Relaxed crystal structures

Ca23PbW7PoO48 (P-1), relaxed in r2SCANh:
{"group": "P-1", "cell": {"a": 8.047, "b": 8.031, "c": 16.07, "alpha": 90.37, "beta": 89.87, "gamma": 87.25}, "sites": [["Po", "1a", 0, 0, 0], ["Pb", "1c", 0, 0.5, 0], ["W", "1e", 0.5, 0.5, 0], ["W", "1b", 0, 0, 0.5], ["W", "1h", 0.5, 0.5, 0.5], ["W", "2i", 0.4997, -0.0025, 0.2531], ["W", "2i", -0.0012, 0.5021, 0.2525], ["Ca", "1d", 0.5, 0, 0], ["Ca", "1g", 0, 0.5, 0.5], ["Ca", "1f", 0.5, 0, 0.5], ["Ca", "2i", -0.0037, 0.0007, 0.2496], ["Ca", "2i", 0.4993, 0.499, 0.2533], ["Ca", "2i", 0.2766, 0.7854, 0.1244], ["Ca", "2i", 0.7631, 0.2873, 0.128], ["Ca", "2i", 0.2705, 0.7913, 0.6219], ["Ca", "2i", 0.7713, 0.2815, 0.6189], ["Ca", "2i", 0.2877, 0.2679, 0.1338], ["Ca", "2i", 0.784, 0.7701, 0.1324], ["Ca", "2i", 0.2906, 0.2692, 0.6247], ["Ca", "2i", 0.7844, 0.7755, 0.6295], ["O", "2i", 0.9472, 0.2635, 0.9651], ["O", "2i", 0.4409, 0.7259, 0.9774], ["O", "2i", 0.9422, 0.2293, 0.4766], ["O", "2i", 0.4501, 0.7283, 0.4739], ["O", "2i", 0.7289, 0.9469, 0.7663], ["O", "2i", 0.229, 0.4512, 0.7756], ["O", "2i", 0.7269, 0.9464, 0.2822], ["O", "2i", 0.2268, 0.4411, 0.2716], ["O", "2i", 0.7565, 0.952, 0.9487], ["O", "2i", 0.2737, 0.4417, 0.9677], ["O", "2i", 0.7793, 0.944, 0.4675], ["O", "2i", 0.28, 0.4481, 0.4622], ["O", "2i", 0.4492, 0.7807, 0.7816], ["O", "2i", 0.9463, 0.2821, 0.7832], ["O", "2i", 0.4464, 0.7761, 0.2892], ["O", "2i", 0.9459, 0.2807, 0.2847], ["O", "2i", 0.1139, 0.9682, 0.8769], ["O", "2i", 0.5733, 0.4721, 0.8871], ["O", "2i", 0.0787, 0.9707, 0.388], ["O", "2i", 0.5885, 0.4675, 0.3894], ["O", "2i", 0.4696, 0.0874, 0.8564], ["O", "2i", 0.9724, 0.5853, 0.8664], ["O", "2i", 0.4706, 0.0842, 0.3656], ["O", "2i", 0.9694, 0.5833, 0.3621]]}

Ca23PbW7PoO48 (P1), relaxed in r2SCANh:
{"group": "P1", "cell": {"a": 8.044, "b": 8.049, "c": 16.044, "alpha": 90.14, "beta": 89.76, "gamma": 87.13}, "sites": [["Po", "1a", -0.0033, 0.0035, -0.0017], ["Pb", "1a", 0.2689, 0.7684, 0.128], ["W", "1a", 0.5037, 0.4952, -0.0034], ["W", "1a", 0.0007, 0.0005, 0.5004], ["W", "1a", 0.5002, 0.5004, 0.5008], ["W", "1a", 0.5026, 0.0058, 0.2537], ["W", "1a", -0.0055, 0.4972, 0.2528], ["W", "1a", 0.4992, -0.0021, 0.749], ["W", "1a", 0, 0.4994, 0.749], ["Ca", "1a", -0.0019, 0.4971, -0.0009], ["Ca", "1a", 0.4974, -0.0029, 0.0006], ["Ca", "1a", 0.0001, 0.4995, 0.5009], ["Ca", "1a", 0.4999, 0.001, 0.5012], ["Ca", "1a", 0, 0.0032, 0.2506], ["Ca", "1a", 0.4989, 0.5013, 0.2544], ["Ca", "1a", 0.0016, -0.002, 0.7488], ["Ca", "1a", 0.5001, 0.4998, 0.7471], ["Ca", "1a", 0.7603, 0.2962, 0.1236], ["Ca", "1a", 0.2702, 0.7868, 0.6202], ["Ca", "1a", 0.7732, 0.2847, 0.622], ["Ca", "1a", 0.7236, 0.211, 0.8715], ["Ca", "1a", 0.2338, 0.7052, 0.8763], ["Ca", "1a", 0.7293, 0.2131, 0.3808], ["Ca", "1a", 0.2263, 0.7145, 0.381], ["Ca", "1a", 0.2869, 0.2727, 0.1324], ["Ca", "1a", 0.7842, 0.7665, 0.1308], ["Ca", "1a", 0.2866, 0.2705, 0.628], ["Ca", "1a", 0.787, 0.7719, 0.6284], ["Ca", "1a", 0.7129, 0.7268, 0.8676], ["Ca", "1a", 0.2167, 0.2306, 0.8708], ["Ca", "1a", 0.7127, 0.7327, 0.3746], ["Ca", "1a", 0.2158, 0.2288, 0.3714], ["O", "1a", 0.938, 0.2395, 0.9663], ["O", "1a", 0.451, 0.7248, 0.9738], ["O", "1a", 0.9458, 0.2288, 0.4766], ["O", "1a", 0.4462, 0.7293, 0.4762], ["O", "1a", 0.0494, 0.7619, 0.0263], ["O", "1a", 0.5555, 0.2681, 0.0214], ["O", "1a", 0.056, 0.7709, 0.5233], ["O", "1a", 0.5532, 0.2723, 0.5267], ["O", "1a", 0.7291, 0.945, 0.7719], ["O", "1a", 0.2296, 0.4468, 0.7747], ["O", "1a", 0.7299, 0.9538, 0.2813], ["O", "1a", 0.2258, 0.4537, 0.2748], ["O", "1a", 0.2731, 0.0671, 0.2336], ["O", "1a", 0.7664, 0.5478, 0.2251], ["O", "1a", 0.272, 0.0526, 0.7234], ["O", "1a", 0.7713, 0.5553, 0.7253], ["O", "1a", 0.7686, 0.9442, 0.9582], ["O", "1a", 0.2804, 0.4505, 0.9639], ["O", "1a", 0.7797, 0.9463, 0.4671], ["O", "1a", 0.2805, 0.4475, 0.4637], ["O", "1a", 0.225, 0.073, 0.0335], ["O", "1a", 0.7201, 0.5514, 0.0354], ["O", "1a", 0.2206, 0.0536, 0.536], ["O", "1a", 0.7198, 0.5537, 0.5371], ["O", "1a", 0.4481, 0.7775, 0.7847], ["O", "1a", 0.9459, 0.2787, 0.7812], ["O", "1a", 0.4483, 0.7843, 0.2885], ["O", "1a", 0.9459, 0.2797, 0.2884], ["O", "1a", 0.5552, 0.2263, 0.2187], ["O", "1a", 0.0343, 0.7235, 0.2199], ["O", "1a", 0.5547, 0.2197, 0.715], ["O", "1a", 0.0538, 0.719, 0.7126], ["O", "1a", 0.0957, 0.9654, 0.8829], ["O", "1a", 0.5845, 0.4668, 0.8854], ["O", "1a", 0.083, 0.9717, 0.3885], ["O", "1a", 0.5865, 0.4712, 0.3898], ["O", "1a", 0.9035, 0.0353, 0.1151], ["O", "1a", 0.4256, 0.517, 0.1126], ["O", "1a", 0.9179, 0.0287, 0.6124], ["O", "1a", 0.4127, 0.5304, 0.6119], ["O", "1a", 0.4692, 0.0804, 0.8606], ["O", "1a", 0.9707, 0.5819, 0.8608], ["O", "1a", 0.4725, 0.0892, 0.3661], ["O", "1a", 0.9658, 0.5815, 0.3641], ["O", "1a", 0.538, 0.9281, 0.1422], ["O", "1a", 0.0291, 0.4194, 0.1396], ["O", "1a", 0.5295, 0.9143, 0.6374], ["O", "1a", 0.0313, 0.4163, 0.6371]]}

Ca23InPaW7O48 (P-1), relaxed in r2SCANh:
{"group": "P-1", "cell": {"a": 8.029, "b": 8.032, "c": 16.034, "alpha": 90.48, "beta": 89.88, "gamma": 87.28}, "sites": [["Pa", "1a", 0, 0, 0], ["In", "1c", 0, 0.5, 0], ["W", "1e", 0.5, 0.5, 0], ["W", "1b", 0, 0, 0.5], ["W", "1h", 0.5, 0.5, 0.5], ["W", "2i", 0.4991, -0.0029, 0.2518], ["W", "2i", -0.0001, 0.4994, 0.2509], ["Ca", "1d", 0.5, 0, 0], ["Ca", "1g", 0, 0.5, 0.5], ["Ca", "1f", 0.5, 0, 0.5], ["Ca", "2i", -0.0041, 0.0001, 0.2492], ["Ca", "2i", 0.5003, 0.4969, 0.2545], ["Ca", "2i", 0.2769, 0.7767, 0.1248], ["Ca", "2i", 0.762, 0.2943, 0.126], ["Ca", "2i", 0.2699, 0.7921, 0.622], ["Ca", "2i", 0.7726, 0.2822, 0.6197], ["Ca", "2i", 0.2875, 0.2716, 0.1335], ["Ca", "2i", 0.7837, 0.7633, 0.1324], ["Ca", "2i", 0.2886, 0.2702, 0.6256], ["Ca", "2i", 0.7849, 0.7753, 0.6296], ["O", "2i", 0.9481, 0.2616, 0.966], ["O", "2i", 0.4415, 0.7271, 0.9788], ["O", "2i", 0.9424, 0.229, 0.4769], ["O", "2i", 0.4502, 0.7281, 0.4734], ["O", "2i", 0.7295, 0.946, 0.7681], ["O", "2i", 0.2301, 0.4528, 0.7754], ["O", "2i", 0.7268, 0.9449, 0.2807], ["O", "2i", 0.2282, 0.4399, 0.2712], ["O", "2i", 0.7617, 0.9516, 0.9498], ["O", "2i", 0.2732, 0.4448, 0.9694], ["O", "2i", 0.779, 0.9442, 0.4671], ["O", "2i", 0.2802, 0.4477, 0.4616], ["O", "2i", 0.4483, 0.7819, 0.7832], ["O", "2i", 0.9472, 0.2816, 0.7826], ["O", "2i", 0.4446, 0.7757, 0.2874], ["O", "2i", 0.9461, 0.2793, 0.2847], ["O", "2i", 0.1135, 0.9669, 0.8799], ["O", "2i", 0.5698, 0.4746, 0.8859], ["O", "2i", 0.0787, 0.971, 0.3876], ["O", "2i", 0.5903, 0.4665, 0.3896], ["O", "2i", 0.4696, 0.0888, 0.8582], ["O", "2i", 0.9727, 0.5816, 0.8659], ["O", "2i", 0.4706, 0.0834, 0.3646], ["O", "2i", 0.9701, 0.5818, 0.3618]]}

Ca23InPaW7O48 (P1), relaxed in r2SCANh:
{"group": "P1", "cell": {"a": 8.038, "b": 8.017, "c": 16.107, "alpha": 90.35, "beta": 89.85, "gamma": 87.27}, "sites": [["Pa", "1a", -0.0041, -0.0034, 0.0004], ["In", "1a", 0.2711, 0.7722, 0.1165], ["W", "1a", 0.4983, 0.494, -0.0021], ["W", "1a", -0.0004, 0.0009, 0.4993], ["W", "1a", 0.5012, 0.4997, 0.5002], ["W", "1a", 0.4933, -0.0016, 0.2585], ["W", "1a", 0.0056, 0.4968, 0.2501], ["W", "1a", 0.4989, 0.0014, 0.7493], ["W", "1a", 0.0002, 0.5037, 0.7464], ["Ca", "1a", -0.0046, 0.4927, -0.0006], ["Ca", "1a", 0.4937, 0.0009, 0.9998], ["Ca", "1a", -0.0007, 0.5005, 0.4981], ["Ca", "1a", 0.5025, 0.0005, 0.5028], ["Ca", "1a", -0.0018, -0.0031, 0.2474], ["Ca", "1a", 0.499, 0.5058, 0.2533], ["Ca", "1a", 0.0059, -0.0051, 0.7481], ["Ca", "1a", 0.4998, 0.5018, 0.7466], ["Ca", "1a", 0.7588, 0.2931, 0.1295], ["Ca", "1a", 0.2721, 0.7859, 0.6173], ["Ca", "1a", 0.7745, 0.2858, 0.6221], ["Ca", "1a", 0.7294, 0.2114, 0.8657], ["Ca", "1a", 0.2352, 0.7027, 0.8768], ["Ca", "1a", 0.7305, 0.2106, 0.3786], ["Ca", "1a", 0.2269, 0.7178, 0.3822], ["Ca", "1a", 0.2934, 0.2702, 0.1364], ["Ca", "1a", 0.7654, 0.7677, 0.1311], ["Ca", "1a", 0.2858, 0.2735, 0.6251], ["Ca", "1a", 0.7864, 0.7726, 0.6268], ["Ca", "1a", 0.7129, 0.7289, 0.8644], ["Ca", "1a", 0.2087, 0.2329, 0.8627], ["Ca", "1a", 0.7166, 0.7301, 0.3735], ["Ca", "1a", 0.2135, 0.2251, 0.3727], ["O", "1a", 0.9428, 0.2415, 0.9581], ["O", "1a", 0.4378, 0.7242, 0.9812], ["O", "1a", 0.9449, 0.2299, 0.4748], ["O", "1a", 0.4441, 0.729, 0.479], ["O", "1a", 0.072, 0.742, 0.0325], ["O", "1a", 0.5378, 0.2735, 0.0358], ["O", "1a", 0.0569, 0.7712, 0.5214], ["O", "1a", 0.554, 0.272, 0.5275], ["O", "1a", 0.7304, 0.9505, 0.7716], ["O", "1a", 0.2297, 0.4526, 0.7722], ["O", "1a", 0.7252, 0.948, 0.2781], ["O", "1a", 0.231, 0.4421, 0.2761], ["O", "1a", 0.2692, 0.0664, 0.2403], ["O", "1a", 0.7753, 0.5602, 0.2275], ["O", "1a", 0.2741, 0.0572, 0.7206], ["O", "1a", 0.7702, 0.5574, 0.7246], ["O", "1a", 0.7549, 0.9336, 0.9563], ["O", "1a", 0.281, 0.4388, 0.9622], ["O", "1a", 0.7782, 0.9455, 0.4664], ["O", "1a", 0.281, 0.4454, 0.4647], ["O", "1a", 0.2367, 0.036, 0.0599], ["O", "1a", 0.7142, 0.5455, 0.0392], ["O", "1a", 0.2207, 0.0552, 0.533], ["O", "1a", 0.7216, 0.5553, 0.5351], ["O", "1a", 0.4508, 0.7808, 0.7868], ["O", "1a", 0.9487, 0.2794, 0.7762], ["O", "1a", 0.4499, 0.7799, 0.2975], ["O", "1a", 0.9469, 0.2831, 0.2868], ["O", "1a", 0.5519, 0.2181, 0.2199], ["O", "1a", 0.0795, 0.7207, 0.2116], ["O", "1a", 0.5583, 0.2232, 0.7156], ["O", "1a", 0.0527, 0.7211, 0.7084], ["O", "1a", 0.1102, 0.962, 0.8795], ["O", "1a", 0.5824, 0.4689, 0.8892], ["O", "1a", 0.0765, 0.9714, 0.3872], ["O", "1a", 0.5866, 0.4692, 0.3895], ["O", "1a", 0.8775, 0.0313, 0.1203], ["O", "1a", 0.4049, 0.5387, 0.116], ["O", "1a", 0.9187, 0.0294, 0.6109], ["O", "1a", 0.4167, 0.5302, 0.6121], ["O", "1a", 0.4677, 0.0889, 0.8596], ["O", "1a", 0.9714, 0.5843, 0.8583], ["O", "1a", 0.4719, 0.0849, 0.3686], ["O", "1a", 0.9739, 0.5907, 0.3597], ["O", "1a", 0.5032, 0.8968, 0.1465], ["O", "1a", 0.0279, 0.4111, 0.1399], ["O", "1a", 0.53, 0.9144, 0.6383], ["O", "1a", 0.0308, 0.4204, 0.6345]]}
